Relaxed structures: R-3 CaPdF6(01-12) on Pm-3m SrTiO3(110)

3 cells of CaPdF6(01-12) on 4 of SrTiO3(110), with [01-1-1] along [1-10]; the film is strained by +2.9% and −3.3% in the plane and +0.7% along its normal. The learned potential PET-MAD placed the film on the substrate, for up to three pairs of terminations. DFT then relaxed up to 6 Å on each side of the interface, with the rest of the substrate held and the rest of the film rigid, and the same atoms of each slab alone.

The interface (15 Ca, 90 F, 84 O, 15 Pd, 28 Sr and 28 Ti atoms), relaxed in r2SCAN+rVV10:
260
Lattice="0 5.5182 0 -15.6079 0 0 0 0 51.2" pbc="T T F"
O -13.654 4.438 6.737
O -9.752 4.438 6.737
O -5.85 4.438 6.737
O -1.948 4.438 6.737
O -15.606 2.602 7.643
O -11.704 2.602 7.643
O -7.802 2.602 7.643
O -3.9 2.602 7.643
Sr -11.704 0.075 7.819
Sr -7.802 0.075 7.819
Sr -3.901 0.075 7.819
Sr 0.002 0.075 7.819
Ti -13.656 3.034 7.766
Ti -9.754 3.034 7.766
Ti -5.852 3.034 7.766
Ti -1.95 3.034 7.766
O -13.656 1.203 9.056
O -9.754 1.203 9.056
O -5.852 1.203 9.056
O -1.95 1.203 9.056
O -13.658 3.964 9.316
O -9.755 3.964 9.316
O -5.854 3.964 9.316
O -1.952 3.964 9.316
Ti -13.655 0.065 10.543
Ti -9.753 0.065 10.543
Ti -5.851 0.065 10.543
Ti -1.949 0.065 10.543
Sr -11.705 2.793 10.589
Sr -7.803 2.793 10.589
Sr -3.901 2.793 10.589
Sr 0.001 2.793 10.589
O -11.706 5.502 10.551
O -7.804 5.502 10.551
O -3.902 5.502 10.551
O 0 5.502 10.551
O -13.657 1.38 11.936
O -9.755 1.38 11.936
O -5.853 1.38 11.936
O -1.951 1.38 11.936
O -13.657 4.139 11.936
O -9.755 4.139 11.936
O -5.853 4.139 11.936
O -1.951 4.139 11.936
Sr -11.706 0 13.315
Sr -7.804 0 13.315
Sr -3.902 0 13.315
Sr 0 0 13.315
Ti -13.657 2.759 13.315
O -11.706 2.759 13.315
Ti -9.755 2.759 13.315
O -7.804 2.759 13.315
Ti -5.853 2.759 13.315
O -3.902 2.759 13.315
Ti -1.951 2.759 13.315
O 0 2.759 13.315
O -13.657 1.38 14.695
O -9.755 1.38 14.695
O -5.853 1.38 14.695
O -1.951 1.38 14.695
O -13.657 4.139 14.695
O -9.755 4.139 14.695
O -5.853 4.139 14.695
O -1.951 4.139 14.695
Ti -13.657 0 16.074
O -11.706 0 16.074
Ti -9.755 0 16.074
O -7.804 0 16.074
Ti -5.853 0 16.074
O -3.902 0 16.074
Ti -1.951 0 16.074
O 0 0 16.074
Sr -11.706 2.759 16.074
Sr -7.804 2.759 16.074
Sr -3.902 2.759 16.074
Sr 0 2.759 16.074
O -13.657 1.38 17.454
O -9.755 1.38 17.454
O -5.853 1.38 17.454
O -1.951 1.38 17.454
O -13.657 4.139 17.454
O -9.755 4.139 17.454
O -5.853 4.139 17.454
O -1.951 4.139 17.454
Sr -11.706 0 18.834
Sr -7.804 0 18.834
Sr -3.902 0 18.834
Sr 0 0 18.834
Ti -13.657 2.759 18.834
O -11.706 2.759 18.834
Ti -9.755 2.759 18.834
O -7.804 2.759 18.834
Ti -5.853 2.759 18.834
O -3.902 2.759 18.834
Ti -1.951 2.759 18.834
O 0 2.759 18.834
O -13.649 4.168 20.119
O -9.746 4.183 20.141
O -13.676 1.403 20.238
O -1.972 4.131 20.185
O -5.852 4.175 20.151
O -9.735 1.423 20.279
O -5.854 1.418 20.302
O -1.958 1.386 20.261
Sr -11.739 2.766 21.536
Ti -13.672 0.021 21.576
Ti -9.754 0.038 21.592
Ti -5.849 0.026 21.629
Ti -1.956 0.032 21.614
Sr -7.799 2.782 21.561
Sr -3.875 2.76 21.583
Sr -0.013 2.755 21.574
O -11.704 5.514 21.561
O -7.796 5.467 21.609
O -3.904 5.496 21.602
O -0.021 5.464 21.556
O -13.676 3.942 22.741
O -5.8 3.907 22.797
O -9.8 3.964 22.773
O -1.96 3.975 22.886
O -13.694 1.165 23.029
O -9.732 1.146 23.137
O -1.945 1.183 23.108
O -5.864 1.116 23.187
O -11.7 2.624 24.154
O -7.845 2.788 24.19
Ti -9.787 2.915 24.245
Sr -11.752 0.022 24.278
Sr -15.575 0.074 24.346
O -15.6 2.581 24.33
Ti -13.66 2.939 24.303
Ti -5.867 2.893 24.306
Sr -3.855 0.007 24.447
O -3.894 2.625 24.361
Ti -1.937 2.915 24.378
Sr -7.855 5.505 24.432
O -13.682 4.307 25.355
O -9.989 4.248 25.462
O -5.836 4.268 25.457
O -1.76 4.255 25.558
F -13.239 1.456 25.75
F -6.539 1.461 26.046
F -1.988 1.493 26.111
F -9.346 1.409 26.269
F -4.345 0.557 26.911
F -8.033 3.705 26.985
F -15.089 0.509 27.211
F -3.81 3.232 27.282
Pd -7.849 1.89 27.506
Ca -0.647 4.167 27.573
F -12.298 5.296 27.63
Pd -13.418 1.35 27.659
F -14.402 2.959 27.693
Ca -10.374 4.037 27.656
Ca -5.744 4.434 27.695
Pd -2.999 1.585 27.799
F -11.8 2.311 27.995
F -7.638 0.142 28.235
F -2.234 5.474 28.405
F -6.386 2.451 28.607
F -1.624 2.534 28.698
F -9.089 2.343 28.997
F -3.965 1.686 29.426
F -13.751 1.218 29.512
F -15.27 4.546 29.722
F -9.931 4.79 29.743
F -4.774 4.63 29.751
F -12.349 4.099 30.739
F -1.091 1.119 30.842
F -7.185 4.1 30.785
F -6.344 1.103 30.855
F -11.439 1.171 30.877
F -2.017 4.121 30.852
Ca -8.243 2.21 31.339
Ca -2.99 2.203 31.429
Pd -10.8 4.985 31.433
Pd -5.604 4.961 31.438
Pd -0.408 4.959 31.429
Ca -13.407 2.232 31.459
F -15.299 3.301 32.036
F -10.096 3.301 32.036
F -4.894 3.301 32.036
F -14.447 0.327 32.085
F -9.244 0.327 32.085
F -4.041 0.327 32.085
F -11.642 5.269 33.121
F -6.439 5.269 33.121
F -1.236 5.269 33.121
F -12.577 2.492 33.517
F -7.374 2.492 33.517
F -2.171 2.492 33.517
F -14.973 1.92 34.557
F -9.77 1.92 34.557
F -4.568 1.92 34.557
F -14.123 4.461 34.602
F -8.92 4.461 34.602
F -3.717 4.461 34.602
Ca -10.809 0.039 35.213
Ca -5.607 0.039 35.213
Ca -0.404 0.039 35.213
Pd -13.409 2.798 35.214
Pd -8.206 2.798 35.214
Pd -3.004 2.798 35.214
F -12.698 1.132 35.825
F -7.495 1.132 35.825
F -2.292 1.132 35.825
F -11.845 3.676 35.875
F -6.643 3.676 35.875
F -1.44 3.676 35.875
F -14.243 3.099 36.911
F -9.04 3.099 36.911
F -3.838 3.099 36.911
F -15.178 0.323 37.307
F -9.976 0.323 37.307
F -4.773 0.323 37.307
F -12.372 5.269 38.346
F -7.169 5.269 38.346
F -1.966 5.269 38.346
F -11.521 2.292 38.392
F -6.319 2.292 38.392
F -1.116 2.292 38.392
Pd -10.808 0.628 39.004
Pd -5.605 0.628 39.004
Pd -0.402 0.628 39.004
Ca -13.411 3.388 39.002
Ca -8.208 3.388 39.002
Ca -3.005 3.388 39.002
F -15.303 4.481 39.623
F -10.1 4.481 39.623
F -4.898 4.481 39.623
F -14.455 1.515 39.671
F -9.252 1.515 39.671
F -4.05 1.515 39.671
F -11.697 0.929 40.673
F -6.494 0.929 40.673
F -1.292 0.929 40.673
F -12.634 3.668 41.131
F -7.432 3.668 41.131
F -2.229 3.668 41.131
F -14.215 0.156 42.193
F -9.012 0.156 42.193
F -3.81 0.156 42.193
F -15.061 3.095 42.205
F -9.858 3.095 42.205
F -4.655 3.095 42.205
Ca -10.943 1.216 42.718
Ca -5.74 1.216 42.718
Ca -0.537 1.216 42.718
Pd -13.508 4.015 42.837
Pd -8.306 4.015 42.837
Pd -3.103 4.015 42.837
F -12.778 2.352 43.47
F -7.575 2.352 43.47
F -2.372 2.352 43.47
F -11.95 4.922 43.484
F -6.748 4.922 43.484
F -1.545 4.922 43.484
F -14.399 4.353 44.457
F -9.196 4.353 44.457
F -3.993 4.353 44.457

The strained slab of R-3 CaPdF6(01-12) alone (15 Ca, 90 F and 15 Pd atoms), relaxed in r2SCAN+rVV10:
120
Lattice="0 5.5182 0 -15.6079 0 0 0 0 32" pbc="T T F"
F -1.809 1.662 6.75
F -6.86 0.664 7.074
F -11.684 2.345 7.213
F -14.179 0.801 7.37
F -8.603 2.987 7.416
F -3.61 3.51 7.731
F -4.18 0.87 7.809
F -9.397 0.414 7.92
F -13.912 3.403 8.171
Pd -7.909 1.5 8.426
Pd -2.705 1.944 8.375
Ca -5.438 4.652 8.431
Pd -12.97 1.768 8.509
Ca -10.393 3.984 8.517
Ca -15.562 4.883 8.507
F -12.046 0.115 8.805
F -6.418 2.615 8.895
F -1.21 3.022 8.913
F -1.846 0.369 9.037
F -7.277 0.038 9.47
F -11.854 2.719 9.721
F -8.925 2.281 9.888
F -14.17 1.361 9.962
F -3.602 2.17 10.084
F -15.055 4.511 10.623
F -9.894 4.72 10.579
F -4.699 4.732 10.552
F -1.014 1.124 11.64
F -7.107 4.083 11.626
F -1.911 4.105 11.62
F -11.439 1.143 11.698
F -6.24 1.155 11.693
F -12.383 4.173 11.707
Ca -13.381 2.21 12.145
Ca -8.174 2.215 12.206
Ca -2.945 2.208 12.223
Pd -10.754 4.983 12.269
Pd -5.543 4.98 12.254
Pd -0.337 4.962 12.26
F -14.387 0.335 12.901
F -9.185 0.335 12.901
F -3.982 0.335 12.901
F -15.24 3.309 12.852
F -10.037 3.309 12.852
F -4.835 3.309 12.852
F -11.582 5.277 13.937
F -6.38 5.277 13.937
F -1.177 5.277 13.937
F -12.518 2.5 14.333
F -7.315 2.5 14.333
F -2.112 2.5 14.333
F -14.914 1.928 15.373
F -9.711 1.928 15.373
F -4.509 1.928 15.373
F -14.063 4.469 15.419
F -8.861 4.469 15.419
F -3.658 4.469 15.419
Ca -10.75 0.047 16.029
Ca -5.547 0.047 16.029
Ca -0.345 0.047 16.029
Pd -13.35 2.806 16.031
Pd -8.147 2.806 16.031
Pd -2.945 2.806 16.031
F -12.639 1.14 16.641
F -7.436 1.14 16.641
F -2.233 1.14 16.641
F -11.786 3.684 16.691
F -6.584 3.684 16.691
F -1.381 3.684 16.691
F -14.184 3.107 17.727
F -8.981 3.107 17.727
F -3.778 3.107 17.727
F -15.119 0.331 18.123
F -9.916 0.331 18.123
F -4.714 0.331 18.123
F -11.462 2.3 19.208
F -6.26 2.3 19.208
F -1.057 2.3 19.208
F -12.312 5.277 19.162
F -7.11 5.277 19.162
F -1.907 5.277 19.162
Pd -10.748 0.636 19.82
Pd -5.546 0.636 19.82
Pd -0.343 0.636 19.82
Ca -13.351 3.396 19.819
Ca -8.149 3.396 19.819
Ca -2.946 3.396 19.819
F -15.244 4.489 20.439
F -10.041 4.489 20.439
F -4.838 4.489 20.439
F -14.396 1.523 20.487
F -9.193 1.523 20.487
F -3.99 1.523 20.487
F -11.638 0.937 21.489
F -6.435 0.937 21.489
F -1.233 0.937 21.489
F -12.575 3.676 21.947
F -7.372 3.676 21.947
F -2.17 3.676 21.947
F -14.156 0.164 23.009
F -8.953 0.164 23.009
F -3.751 0.164 23.009
F -15.001 3.103 23.021
F -9.799 3.103 23.021
F -4.596 3.103 23.021
Ca -10.883 1.225 23.534
Ca -5.681 1.225 23.534
Ca -0.478 1.225 23.534
Pd -13.449 4.023 23.653
Pd -8.246 4.023 23.653
Pd -3.044 4.023 23.653
F -12.719 2.36 24.287
F -7.516 2.36 24.287
F -2.313 2.36 24.287
F -11.891 4.93 24.301
F -6.689 4.93 24.301
F -1.486 4.93 24.301
F -14.339 4.361 25.273
F -9.137 4.361 25.273
F -3.934 4.361 25.273
